Relaxed structures: amorphous Zr50Ti21Ta19Si10 oxide

A learned potential made each cell by melting and quenching, and DFT then relaxed it at 0 K.

A cell of the glass, with its volume free (O67Si3Ta6Ti7Zr16), relaxed in r2SCAN+rVV10:
99
Lattice="10.7831 0 0 0 10.7831 0 0 0 10.7831" pbc="T T T"
Zr 5.696 1.268 0.158
Si 6.957 4.202 0.156
Zr 8.979 6.676 0.183
O 7.668 8.261 0.318
Ti 5.691 8.728 0.35
O 2.195 4.255 0.355
O 3.885 9.359 0.359
O 1.901 7.452 0.502
Ti 8.502 9.927 0.51
O 5.907 3.172 0.747
O 7.988 1.152 0.781
O 3.569 1.461 0.86
O 10.461 5.667 0.966
Ti 1.422 5.795 1.13
O 10.174 10.68 1.096
O 7.347 5.41 1.194
Ti 1.721 2.115 1.299
Zr 1.012 9.348 1.339
O 10.358 2.373 1.565
O 5.528 10.653 1.665
O 5.689 7.478 1.761
O 1.659 0.439 1.97
Ti 3.728 10.734 2.06
O 8.23 9.94 2.402
Zr 8.971 1.226 2.645
O 2.747 9.202 2.714
O 1.844 3.219 2.778
O 8.36 7.236 2.847
O 1.552 6.02 2.877
Ta 6.697 6.392 2.873
O 0.23 8.59 3.034
O 3.859 1.094 3.504
O 5.552 4.684 3.506
O 7.675 2.297 3.726
Zr 9.173 8.843 3.907
O 10.344 4.568 4.022
Ta 1.544 4.536 4.095
O 9.568 0.13 4.267
O 5.503 7.021 4.287
O 7.802 5.147 4.478
O 3.216 5.372 4.522
Zr 1.842 9.049 4.562
Si 4.752 5.634 4.663
Zr 6.587 3.411 4.911
O 1.494 0.27 5.14
Si 9.306 5.218 5.082
Ta 3.147 1.326 5.206
O 2.119 2.908 5.348
O 7.715 8.59 5.343
O 3.702 9.886 5.274
O 10.683 9.089 5.53
O 4.982 2.286 5.605
O 9.622 6.753 5.611
O 10.424 2.04 5.878
O 1.04 5.1 5.937
O 2.052 7.581 5.857
O 5.284 5.018 6.042
Ta 10.368 0.201 6.092
O 9.345 4.421 6.532
Zr 4.752 9.446 6.87
O 8.741 0.079 7.029
O 6.91 3.214 6.984
Zr 0.469 3.424 7.022
Zr 0.634 6.849 6.965
O 4.807 7.511 7.035
Ta 8.109 7.773 6.964
O 3.561 1.028 7.085
O 6.035 0.286 7.164
O 7.298 6.123 7.325
Ta 5.306 2.123 7.638
O 9.766 8.196 7.831
O 0.659 10.702 7.819
Zr 5.272 5.819 7.97
O 7.042 8.926 7.973
O 1.927 2.617 8.163
O 4.41 3.798 8.172
Zr 8.3 4.238 8.357
O 0.993 5.152 8.352
O 3.469 9.655 8.39
Ti 7.48 10.775 8.41
O 9.874 2.89 8.582
O 1.302 7.943 8.573
Zr 2.411 0.696 8.922
O 6.841 1.747 9.004
O 3.462 6.09 9.023
Ti 0.056 9.265 9.054
Zr 2.582 4.287 9.181
O 9.067 5.95 9.19
O 4.376 1.419 9.303
O 6.503 4.856 9.498
O 9.189 10.702 9.528
Zr 3.123 8.093 9.687
O 5.225 7.679 9.778
O 1.523 9.902 10.102
O 6.631 10.25 10.164
O 1.078 1.729 10.327
Zr 9.749 1.871 10.442
O 8.391 3.572 10.465
O 10.14 8.467 10.714

A cell of the glass, with its volume free (O67Si3Ta6Ti7Zr16), relaxed in r2SCAN+rVV10:
99
Lattice="10.784 0 0 0 10.784 0 0 0 10.784" pbc="T T T"
Ta 8.843 4.945 0.238
O 5.256 2.878 0.255
O 2.919 7.829 0.281
Zr 3.891 1.296 0.428
Zr 7.24 1.685 0.447
O 4.988 6.401 0.396
O 10.742 4.338 0.461
O 1.161 10.003 0.625
O 2.242 5.123 0.924
Ti 6.767 6.921 0.879
O 5.799 0.355 1.046
O 8.995 9.301 1.121
O 8.261 3.407 1.203
Zr 10.329 10.765 1.529
O 2.502 2.425 1.673
Ti 3.063 6.731 1.731
O 8.343 5.968 1.822
O 3.537 0.11 2.042
O 8.499 1.058 1.988
Ta 1.168 3.823 2.042
O 6.364 7.862 2.348
O 0.228 2.012 2.465
Zr 5.21 9.94 2.666
O 1.646 7.237 2.788
O 3.926 8.188 2.858
O 10.175 4.392 2.954
O 4.268 5.712 3.005
Zr 2.013 0.819 3.249
Zr 9.098 2.583 3.21
O 0.512 10.285 3.209
O 2.021 4.494 3.542
O 4.596 2.947 3.687
Ti 8.947 5.817 3.68
O 5.931 0.669 3.908
O 7.198 3.085 3.918
O 7.145 5.871 4.124
Zr 5.436 7.074 4.185
Ta 2.304 8.34 4.246
Si 5.883 2.191 4.344
Ti 3.76 4.431 4.272
O 9.571 7.353 4.336
O 2.895 10.078 4.346
O 5.634 9.112 4.449
O 9.347 1.354 4.786
O 2.206 2.036 4.754
O 9.047 4.73 5.186
O 5.073 5.292 5.447
O 3.41 7.251 5.37
O 0.881 8.323 5.506
Si 10.092 8.021 5.733
Zr 6.995 4.466 5.767
O 5.899 2.537 5.945
O 0.392 3.421 6.032
O 6.415 7.66 6.048
O 9.294 9.409 6.01
Si 1.905 2.888 6.081
O 2.942 4.18 6.058
Ti 9.142 0.443 6.287
Zr 5.976 9.792 6.324
O 4.277 10.665 6.46
O 7.347 0.491 6.908
O 8.274 3.142 6.988
O 9.973 6.927 6.959
Zr 9.917 4.469 7.093
O 2.21 1.92 7.341
O 7.662 5.657 7.269
Zr 3.17 6.052 7.291
O 10.173 1.004 7.617
O 1.296 5.576 7.626
Ti 6.723 7.136 7.705
Ta 6.71 2.22 7.934
Zr 3.453 0.446 8.13
O 5.758 3.874 8.057
O 5.647 8.937 8.119
O 2.935 7.809 8.389
O 8.121 8.153 8.403
O 5.156 6.41 8.473
O 1.517 10.471 8.499
O 0.379 3.342 8.722
O 5.243 1.283 8.771
Ti 9.765 7.146 8.881
Ta 0.655 1.469 9.005
O 3.239 4.879 9.139
O 9.639 5.227 9.11
O 10.153 9.018 9.393
O 7.669 2.634 9.477
Zr 1.257 5.002 9.657
Zr 4.528 8.13 9.681
O 2.506 1.726 9.815
O 0.653 6.958 9.799
Zr 5.147 4.583 9.858
Zr 1.505 8.914 9.859
O 3.717 10.072 9.917
O 7.813 0.145 9.96
Ta 8.332 9.195 10.171
O 7.033 5.203 10.405
O 10.46 1.213 10.535
O 8.743 7.024 10.539
O 6.52 8.412 10.568

A cell of the glass, with its volume free (O67Si4Ta6Ti6Zr16), relaxed in r2SCAN+rVV10:
99
Lattice="10.8958 0 0 0 10.8958 0 0 0 10.8958" pbc="T T T"
O 4.803 4.856 0.016
O 9 6.508 0.024
O 5.969 7.2 0.08
O 7.93 9.154 0.07
Ta 10.702 5.746 0.185
O 5.655 10.558 0.247
Zr 3.538 0.243 0.504
O 2.002 1.525 0.507
O 10.689 10.18 0.532
O 4.629 2.322 0.6
O 8.215 3.535 0.682
O 3.488 7.188 0.689
O 8.132 0.534 0.822
Si 7.041 10.196 0.976
O 0.498 4.297 1.138
O 0.46 7.05 1.543
Zr 5.099 6.006 1.577
O 10.236 1.732 1.664
O 2.637 9.685 1.651
Ti 8.474 2.214 1.866
Zr 1.232 2.589 1.969
Zr 2.454 7.747 2.423
O 3.943 0.787 2.489
O 6.003 4.369 2.46
O 6.747 6.833 2.539
O 6.887 9.682 2.516
Zr 10.492 10.546 2.476
O 9.25 8.743 2.641
Zr 4.909 2.591 2.692
O 6.759 1.613 2.755
O 2.983 3.465 2.774
O 3.606 6.076 3.018
O 9.167 6.217 3.197
O 1.153 0.829 3.264
O 8.812 3.38 3.302
Ti 10.573 7.403 3.269
O 0.86 9.036 3.341
Zr 7.579 5.008 3.63
Ta 7.674 8.036 3.637
Zr 2.758 10.546 3.638
O 9.055 0.498 3.675
O 3.743 8.725 3.763
O 1.221 6.529 3.933
O 0.751 3.604 4.07
Zr 2.387 4.871 4.243
Zr 7.187 0.239 4.275
O 4.995 3.145 4.663
O 4.961 0.333 4.807
O 6.553 9.085 4.837
O 7.181 6.532 4.993
O 9.269 8.093 4.962
Zr 9.939 3.202 5.06
O 8.279 4.376 5.479
Ti 4.671 9.055 5.515
O 7.132 1.768 5.569
O 2.619 10.008 5.664
Ti 5.125 1.82 5.879
O 4.486 7.365 6.038
O 3.022 5.185 6.11
O 0.063 9.791 6.44
O 8.26 10.378 6.412
O 3.374 2.118 6.537
O 9.828 1.907 6.586
O 10.641 4.299 6.657
Ta 9.324 8.823 6.682
O 5.563 5.16 6.935
Zr 7.46 5.567 6.906
Si 4.169 6.009 6.898
Si 1.611 9.994 6.935
O 4.782 9.845 7.09
O 10.615 7.202 7.171
Zr 7.904 1.309 7.487
O 8.043 7.515 7.532
O 5.836 1.349 7.634
O 1.66 0.436 7.824
O 8.21 3.507 7.96
O 1.891 8.74 7.953
Ta 10.342 3.197 8.138
Ta 2.787 1.966 8.277
O 3.799 6.505 8.423
Ti 0.466 7.824 8.578
O 1.21 2.943 8.678
Zr 5.462 10.487 8.833
O 5.923 8.409 8.922
O 9.789 8.971 8.871
O 7.508 10.787 8.932
O 9.553 1.512 9.051
O 3.838 3.374 9.062
O 7.264 5.628 9.095
O 3.852 0.811 9.375
O 9.917 4.385 9.63
O 6.385 3.045 9.733
Zr 7.686 7.58 9.682
Ti 7.879 4.057 9.789
O 0.91 6.479 9.773
Ta 4.385 7.613 9.872
O 3.738 9.333 9.955
Zr 9.354 10.675 10.101
Si 4.888 3.376 10.284

A cell of the glass, with its volume free (O67Si3Ta6Ti7Zr16), relaxed in r2SCAN+rVV10:
99
Lattice="10.8565 0 0 0 10.8565 0 0 0 10.8565" pbc="T T T"
O 1.315 2.054 0.085
Si 8.816 6.969 0.208
O 7.399 7.821 0.235
O 1.428 6.022 0.484
Zr 5.56 6.58 0.502
O 6.11 4.676 0.696
Ti 0.994 0.392 0.853
O 4.726 2.071 1.077
O 10.032 1.029 1.25
O 7.472 1.789 1.241
O 2.865 8.678 1.229
O 5.254 10.66 1.264
Ta 6.807 9.443 1.357
Ti 2.542 6.852 1.541
O 9.062 3.874 1.589
O 9.091 6.549 1.741
O 8.646 9.575 1.685
Zr 4.165 3.903 1.81
O 4.11 5.919 1.973
O 5.854 7.987 2.148
O 0.33 9.566 2.104
O 2.165 0.49 2.16
Ta 5.799 1.331 2.597
Si 9.335 5.174 2.59
Zr 9.118 2.038 2.75
O 2.716 3.53 3.135
Ti 9.772 9.27 3.117
Zr 2.243 9.56 3.132
O 5.555 3.3 3.164
O 10.805 5.203 3.244
O 1.816 7.37 3.176
O 6.652 10.388 3.16
O 8.137 5.021 3.702
O 4.024 9.282 3.817
O 9.413 0.075 3.866
O 4.558 1.114 3.943
O 10.633 2.531 3.874
O 7.453 1.682 3.951
O 9.984 7.76 4.222
Ti 1.3 3.379 4.357
Zr 5.711 8.616 4.382
O 5.769 6.593 4.623
O 7.84 8.89 4.567
Zr 0.736 6.52 4.723
O 1.306 9.655 4.93
Zr 4.428 2.906 4.967
Ta 7.83 0.078 5.107
O 3.884 4.827 5.143
Ti 6.959 5.206 5.112
O 2.422 2.315 5.479
O 1.04 4.694 5.503
O 6.44 3.522 5.7
O 6.105 10.354 5.748
O 2.426 7.132 5.786
Zr 8.898 7.964 6.1
O 8.25 5.987 6.185
Ta 4.153 6.28 6.262
O 4.488 8.28 6.327
O 9.105 10.02 6.398
O 8.104 1.354 6.65
O 0.039 7.449 6.562
Zr 1.966 9.015 6.636
O 5.928 5.705 6.924
O 4.59 2.35 6.956
O 3.196 10.529 7.235
O 6.966 8.218 7.281
O 0.615 1.309 7.438
Zr 2.607 1.636 7.396
Zr 6.57 2.458 7.588
Zr 5.493 9.533 7.615
Zr 9.862 0.397 7.879
O 3.543 5.753 7.913
O 0.334 9.486 7.886
Ta 7.337 6.148 8.188
O 8.962 7.338 8.214
O 6.041 0.521 8.271
O 7.52 4.199 8.409
O 2.049 3.411 8.668
O 0.479 5.866 8.727
Ta 10.818 7.66 8.682
O 2.028 7.886 8.861
O 5.999 6.613 9.356
O 3.447 1.488 9.482
Zr 2.3 5.547 9.462
O 8.719 1.978 9.568
O 4.563 9.571 9.579
O 6.115 2.599 9.687
O 9.789 10.49 9.744
Si 2.486 2.69 10.065
Zr 5.264 0.806 10.241
O 8.398 5.649 10.178
Ti 2.966 8.873 10.196
O 1.785 10.221 10.386
O 10.092 7.765 10.466
O 7.12 10.46 10.523
Zr 7.649 3.652 10.574
O 3.697 6.94 10.56
Ti 8.728 0.613 10.766
O 3.19 3.978 10.785

A cell of the glass, with its volume free (O67Si3Ta6Ti7Zr16), relaxed in r2SCAN+rVV10:
99
Lattice="10.7334 0 0 0 10.7334 0 0 0 10.7334" pbc="T T T"
O 6.636 4.982 0.106
Zr 0.285 6.287 0.141
O 2.514 2.799 0.469
Ta 2.827 8.313 0.462
Ti 3.066 4.81 0.628
O 0.778 8.243 0.645
O 10.2 2.722 0.771
Zr 8.434 3.992 0.825
O 4.482 6.151 0.872
O 3.72 0.502 1.24
O 6.86 10.63 1.203
O 9.78 0.085 1.261
O 6.511 7.988 1.288
O 1.437 5.289 1.616
O 9.648 5.529 1.697
Ti 5.71 4.941 1.87
O 4.088 3.973 2.057
O 6.996 3.645 2.212
O 1.356 1.036 2.252
O 3.132 8.557 2.266
Ta 10.341 1.431 2.357
Si 6.191 0.284 2.623
Zr 3.164 2.001 2.606
O 5.268 1.638 2.806
O 9.63 3.276 3.074
Ta 0.163 4.891 3.098
Ti 6.226 7.899 3.129
O 5.31 9.724 3.125
O 6.156 6.015 3.201
O 1.565 3.496 3.373
O 7.271 0.645 3.811
O 0.265 6.693 3.751
O 7.62 8.586 3.905
O 3.086 0.381 4.122
O 9.804 0.941 4.119
Ta 3.541 9.263 4.115
O 4.743 7.723 4.448
O 10.172 9.145 4.525
Zr 5.867 2.616 4.568
O 3.667 2.693 4.679
O 1.944 8.467 4.702
Si 0.424 7.914 4.802
O 10.679 4.505 5.032
Zr 8.513 10.083 4.97
O 7.658 3.447 5.089
O 3.028 5.518 5.078
Zr 9.587 2.712 5.223
Zr 2.021 3.876 5.433
O 5.483 4.336 5.797
O 5.576 1.29 5.916
Zr 4.671 6.245 5.892
O 6.809 6.39 5.939
O 0.718 2.195 6.004
O 4.091 9.728 5.972
Zr 3.582 1.088 6.193
O 0.129 7.464 6.349
O 9.017 0.952 6.631
O 7.939 9.047 6.68
Ta 7.268 4.586 6.754
O 2.002 0.109 7.09
O 9.014 3.678 7.058
O 1.386 4.96 7.203
O 3.125 3.029 7.27
Ti 7.278 7.576 7.385
O 5.337 7.806 7.445
O 8.544 6.057 7.49
Zr 0.316 0.947 7.626
O 6.687 2.844 7.799
O 3.853 5.917 7.826
Si 0.668 8.021 7.78
O 2.265 8.055 7.755
Zr 3.83 9.218 7.944
Zr 10.241 4.977 8.04
O 4.167 0.402 8.341
Ti 2.826 4.518 8.289
O 6.266 5.168 8.337
O 0.064 9.456 8.285
Zr 7.853 1.195 8.485
O 0.121 2.926 8.5
O 0.132 6.91 8.86
O 6.899 10.375 9.217
O 9.583 0.667 9.268
O 6.964 7.619 9.364
Ti 6.106 3.482 9.501
Zr 5.201 6.452 9.564
O 1.287 1.13 9.68
O 4.158 4.466 9.79
O 1.513 4.562 9.815
O 9.635 4.944 9.989
O 4.392 8.381 9.951
O 5.145 2.15 10.086
O 7.773 2.694 10.072
O 2.286 9.792 10.129
Zr 3.414 1.066 10.184
Ti 0.755 2.836 10.2
Zr 0.018 9.992 10.364
O 2.417 6.596 10.48
O 9.05 8.809 10.588
Ta 7.252 9.132 10.664

A cell of the glass, with its volume free (O67Si3Ta6Ti7Zr16), relaxed in r2SCAN+rVV10:
99
Lattice="10.6534 0 0 0 10.6534 0 0 0 10.6534" pbc="T T T"
Si 6.211 0.414 0.005
O 3.961 7.455 0.094
O 7.667 10.334 0.063
Zr 10.464 3.118 0.279
O 3.504 4.69 0.339
O 6.177 1.999 0.425
Ti 7.917 8.289 0.362
O 8.728 6.583 0.478
O 10.085 0.864 0.694
O 5.106 10.284 0.893
O 8.603 3.027 1.075
O 2.389 0.585 1.184
O 0 4.966 1.449
O 1.404 8.051 1.51
O 9.584 8.769 1.455
Ta 10.443 6.864 1.578
Ta 5.205 7.565 1.62
Zr 6.746 3.649 1.716
Zr 0.61 10.137 1.708
Si 3.594 4.771 1.931
O 6.92 8.513 2.001
O 0.348 2.53 2.155
O 6.226 6.062 2.27
O 3.689 6.339 2.421
Ti 9.157 1.744 2.502
O 4.808 3.83 2.525
Zr 3.801 10.612 2.455
O 2.434 4.114 2.84
O 7.294 1.86 2.873
O 4.261 8.676 2.866
O 9.645 0.025 3.108
O 9.003 7.086 3.176
O 7.819 4.428 3.27
O 2.034 9.859 3.284
O 0.793 6.439 3.437
Zr 0.42 4.132 3.507
Zr 8.239 9.13 3.501
O 4.434 1.344 3.694
Ti 7.44 6.178 3.739
Zr 2.396 7.795 3.655
O 6.589 10.196 3.825
O 9.579 2.745 4.009
Zr 3.7 3.279 4.448
Ta 6.205 1.185 4.647
O 7.002 7.727 4.692
O 6.054 3.084 4.913
O 9.736 5.112 4.877
O 1.544 3.293 4.965
Zr 8.133 3.587 5.22
O 3.262 7.338 5.29
O 0.848 8.46 5.274
O 7.998 1.412 5.421
O 3.981 4.788 5.546
O 7.181 5.418 5.549
Ti 10.45 6.694 5.545
O 8.851 9.431 5.453
O 0.54 0.703 5.774
O 3.361 2 6.042
Ta 9.338 0.315 6.327
O 5.589 0.706 6.364
O 1.04 5.99 6.476
O 3.39 9.866 6.495
Ti 1.745 2.286 6.56
Zr 6.924 7.086 6.708
Ta 1.504 9.64 6.667
O 9.469 3.06 6.812
Zr 3.101 6.01 6.783
O 9.165 6.987 6.922
O 5.024 6.655 7.448
O 6.187 8.896 7.475
O 2.116 3.802 7.647
O 10.471 9.864 7.666
Ta 4.931 10.182 7.676
O 8.347 0.384 7.911
O 1.774 0.843 7.909
O 1.824 8.196 7.893
Si 8.99 3.133 8.345
O 7.365 3.056 8.373
O 4.761 4.222 8.482
O 7.295 6.213 8.575
O 2.962 5.999 8.917
Zr 9.289 6.493 8.963
O 5.846 0.639 9.071
O 9.759 1.995 9.222
O 9.583 4.439 9.186
O 3.621 9.832 9.17
Ti 5.808 2.944 9.346
Ti 2.935 3.904 9.284
Zr 5.214 6.063 9.387
O 8.864 8.506 9.402
O 3.94 2.225 9.476
Zr 9.535 10.511 9.478
Zr 2.495 0.788 9.767
Zr 2.124 7.9 9.851
O 1.63 2.8 10.097
O 0.395 6.843 10.196
O 0.956 9.799 10.179
O 6.197 4.436 10.505
O 6.293 7.529 10.544
